Relaxed surfaces of Ca2In2O5 (Ima2)

Miller indices refer to the conventional cell with roughly a = 15.1 Å, b = 6.0 Å, c = 5.7 Å. A slab's termination, or an adsorbate's site, needn't be the most stable one. Unless it was free, the lattice is the bulk crystal's, which may come from another functional.

A (010) slab (12 Ca, 12 In and 30 O atoms), relaxed in r2SCAN with the first 22 atoms held:
54
Lattice="5.7598 0 0 0 15.0389 0 0 0 23.7273" pbc="T T F"
O 1.371 0.504 10.328
O 1.371 7.015 10.328
O 4.251 0.504 10.455
O 4.251 7.015 10.455
O 5.119 3.76 11.163
O 2.365 9.617 11.194
O 2.365 12.941 11.194
In 3.043 3.76 11.587
Ca 0.051 9.178 11.767
Ca 0.051 13.381 11.767
In 2.776 0 11.864
In 2.776 7.519 11.864
Ca 0.051 1.658 11.96
Ca 0.051 5.861 11.96
In 3.043 11.279 12.141
O 2.365 2.098 12.534
O 2.365 5.422 12.534
O 5.119 11.279 12.564
O 4.251 8.023 13.273
O 4.251 14.535 13.273
O 1.371 8.023 13.399
O 1.371 14.535 13.399
O 1.878 7.654 7.79
O 1.878 14.904 7.79
O 5.114 2.053 8.258
O 5.114 5.466 8.258
O 2.222 11.279 8.358
In 0.277 11.279 8.696
In 0.086 0.134 8.787
Ca 2.901 1.602 8.839
Ca 2.901 5.917 8.839
In 0.086 7.385 8.787
Ca 2.885 9.235 8.984
Ca 2.885 13.323 8.984
In 0.062 3.76 9.111
O 5.212 9.502 9.233
O 5.212 13.056 9.233
O 2.153 3.76 9.592
O 2.153 11.279 14.136
O 5.212 1.983 14.494
O 5.212 5.537 14.494
In 0.062 11.279 14.616
Ca 2.885 1.716 14.743
Ca 2.885 5.804 14.743
In 0.086 7.654 14.94
Ca 2.901 9.122 14.888
Ca 2.901 13.437 14.888
In 0.086 14.905 14.94
In 0.277 3.76 15.031
O 2.222 3.76 15.369
O 5.114 9.573 15.47
O 5.114 12.986 15.47
O 1.878 0.135 15.937
O 1.878 7.385 15.937

A (010) slab with H added as an adsorbate (12 Ca, 1 H, 12 In and 30 O atoms), relaxed in r2SCAN with the first 34 atoms held:
55
Lattice="5.7598 0 0 0 15.0389 0 0 0 23.7273" pbc="T T F"
O 1.878 7.654 6.54
O 1.878 14.904 6.54
O 5.114 2.053 7.008
O 5.114 5.466 7.008
O 2.222 11.279 7.108
In 0.277 11.279 7.446
In 0.086 0.134 7.537
In 0.086 7.385 7.537
Ca 2.901 1.602 7.589
Ca 2.901 5.917 7.589
Ca 2.885 9.235 7.734
Ca 2.885 13.323 7.734
In 0.062 3.76 7.861
O 5.212 9.502 7.983
O 5.212 13.056 7.983
O 2.153 3.76 8.342
O 1.371 0.504 9.078
O 1.371 7.015 9.078
O 4.251 0.504 9.205
O 4.251 7.015 9.205
O 5.119 3.76 9.913
O 2.365 9.617 9.944
O 2.365 12.941 9.944
In 3.043 3.76 10.337
Ca 0.051 9.178 10.517
Ca 0.051 13.381 10.517
In 2.776 0 10.614
In 2.776 7.519 10.614
Ca 0.051 1.658 10.71
Ca 0.051 5.861 10.71
In 3.043 11.279 10.891
O 2.365 2.098 11.284
O 2.365 5.422 11.284
O 5.119 11.279 11.314
O 1.328 8.186 11.977
O 4.29 7.76 12.128
O 1.386 14.41 12.09
O 4.274 14.711 12.102
O 2.24 11.267 12.915
O 5.4 5.481 13.226
O 5.422 1.94 13.312
Ca 3.111 1.755 13.379
Ca 3.101 5.745 13.447
In 0.144 11.22 13.351
Ca 3.032 13.327 13.51
In 0.206 7.598 13.618
Ca 3.007 9.066 13.58
In 0.091 14.888 13.602
In 0.477 3.76 13.891
O 2.455 3.684 14.167
O 5.2 9.516 14.197
O 5.211 12.985 14.208
O 2.02 7.329 14.554
O 2.054 0.071 14.71
H 1.98 0.169 15.664

A (010) slab (12 Ca, 12 In and 30 O atoms), relaxed in r2SCAN with the first 34 atoms held:
54
Lattice="5.7598 0 0 0 15.0389 0 0 0 23.7273" pbc="T T F"
O 1.878 7.654 6.54
O 1.878 14.904 6.54
O 5.114 2.053 7.008
O 5.114 5.466 7.008
O 2.222 11.279 7.108
In 0.277 11.279 7.446
In 0.086 0.134 7.537
In 0.086 7.385 7.537
Ca 2.901 1.602 7.589
Ca 2.901 5.917 7.589
Ca 2.885 9.235 7.734
Ca 2.885 13.323 7.734
In 0.062 3.76 7.861
O 5.212 9.502 7.983
O 5.212 13.056 7.983
O 2.153 3.76 8.342
O 1.371 0.504 9.078
O 1.371 7.015 9.078
O 4.251 0.504 9.205
O 4.251 7.015 9.205
O 5.119 3.76 9.913
O 2.365 9.617 9.944
O 2.365 12.941 9.944
In 3.043 3.76 10.337
Ca 0.051 9.178 10.517
Ca 0.051 13.381 10.517
In 2.776 0 10.614
In 2.776 7.519 10.614
Ca 0.051 1.658 10.71
Ca 0.051 5.861 10.71
In 3.043 11.279 10.891
O 2.365 2.098 11.284
O 2.365 5.422 11.284
O 5.119 11.279 11.314
O 1.327 8.176 11.954
O 1.326 14.383 11.951
O 4.288 7.76 12.135
O 4.289 14.796 12.133
O 2.238 11.28 12.896
O 5.427 2.031 13.203
O 5.427 5.489 13.205
In 0.152 11.278 13.345
Ca 3.138 1.728 13.444
Ca 3.137 5.793 13.444
In 0.221 7.621 13.604
Ca 3.015 9.115 13.585
Ca 3.015 13.444 13.585
In 0.22 14.937 13.602
In 0.577 3.761 13.715
O 2.504 3.761 14.121
O 5.221 9.545 14.144
O 5.22 13.013 14.143
O 2.024 0.148 14.539
O 2.025 7.373 14.542

A (010) slab (12 Ca, 12 In and 30 O atoms), relaxed in HSE06+D4 with the first 34 atoms held:
54
Lattice="5.7598 0 0 0 15.0389 0 0 0 23.7273" pbc="T T F"
O 1.878 7.654 6.54
O 1.878 14.904 6.54
O 5.114 2.053 7.008
O 5.114 5.466 7.008
O 2.222 11.279 7.108
In 0.277 11.279 7.446
In 0.086 0.134 7.537
In 0.086 7.385 7.537
Ca 2.901 1.602 7.589
Ca 2.901 5.917 7.589
Ca 2.885 9.235 7.734
Ca 2.885 13.323 7.734
In 0.062 3.76 7.861
O 5.212 9.502 7.983
O 5.212 13.056 7.983
O 2.153 3.76 8.342
O 1.371 0.504 9.078
O 1.371 7.015 9.078
O 4.251 0.504 9.205
O 4.251 7.015 9.205
O 5.119 3.76 9.913
O 2.365 9.617 9.944
O 2.365 12.941 9.944
In 3.043 3.76 10.337
Ca 0.051 9.178 10.517
Ca 0.051 13.381 10.517
In 2.776 0 10.614
In 2.776 7.519 10.614
Ca 0.051 1.658 10.71
Ca 0.051 5.861 10.71
In 3.043 11.279 10.891
O 2.365 2.098 11.284
O 2.365 5.422 11.284
O 5.119 11.279 11.314
O 1.323 8.175 11.932
O 1.323 14.384 11.932
O 4.283 7.765 12.125
O 4.283 14.793 12.125
O 2.235 11.279 12.883
O 5.429 2.034 13.176
O 5.429 5.486 13.176
In 0.156 11.279 13.33
Ca 3.147 1.732 13.435
Ca 3.147 5.788 13.435
In 0.582 3.76 13.649
In 0.228 7.624 13.573
Ca 3.023 9.109 13.567
Ca 3.023 13.449 13.567
In 0.228 14.934 13.573
O 2.494 3.76 14.078
O 5.227 9.543 14.106
O 5.227 13.015 14.106
O 2.022 0.147 14.507
O 2.022 7.372 14.507

A (010) slab with H added as an adsorbate (12 Ca, 1 H, 12 In and 30 O atoms), relaxed in HSE06+D4 with the first 34 atoms held:
55
Lattice="5.7598 0 0 0 15.0389 0 0 0 23.7273" pbc="T T F"
O 1.878 7.654 6.54
O 1.878 14.904 6.54
O 5.114 2.053 7.008
O 5.114 5.466 7.008
O 2.222 11.279 7.108
In 0.277 11.279 7.446
In 0.086 0.134 7.537
In 0.086 7.385 7.537
Ca 2.901 1.602 7.589
Ca 2.901 5.917 7.589
Ca 2.885 9.235 7.734
Ca 2.885 13.323 7.734
In 0.062 3.76 7.861
O 5.212 9.502 7.983
O 5.212 13.056 7.983
O 2.153 3.76 8.342
O 1.371 0.504 9.078
O 1.371 7.015 9.078
O 4.251 0.504 9.205
O 4.251 7.015 9.205
O 5.119 3.76 9.913
O 2.365 9.617 9.944
O 2.365 12.941 9.944
In 3.043 3.76 10.337
Ca 0.051 9.178 10.517
Ca 0.051 13.381 10.517
In 2.776 0 10.614
In 2.776 7.519 10.614
Ca 0.051 1.658 10.71
Ca 0.051 5.861 10.71
In 3.043 11.279 10.891
O 2.365 2.098 11.284
O 2.365 5.422 11.284
O 5.119 11.279 11.314
O 1.338 8.205 11.964
O 4.301 7.78 12.098
O 1.382 14.396 12.073
O 4.273 14.694 12.082
O 2.239 11.271 12.896
O 5.404 5.497 13.215
O 5.423 1.94 13.277
In 0.154 11.224 13.331
Ca 3.125 1.775 13.372
Ca 3.112 5.741 13.439
Ca 3.041 13.337 13.49
In 0.224 7.606 13.589
Ca 3.025 9.064 13.555
In 0.095 14.888 13.572
In 0.479 3.761 13.822
O 2.442 3.698 14.123
O 5.218 9.519 14.155
O 5.227 12.98 14.165
O 2.033 7.337 14.516
O 2.073 0.077 14.677
H 2.007 0.186 15.627
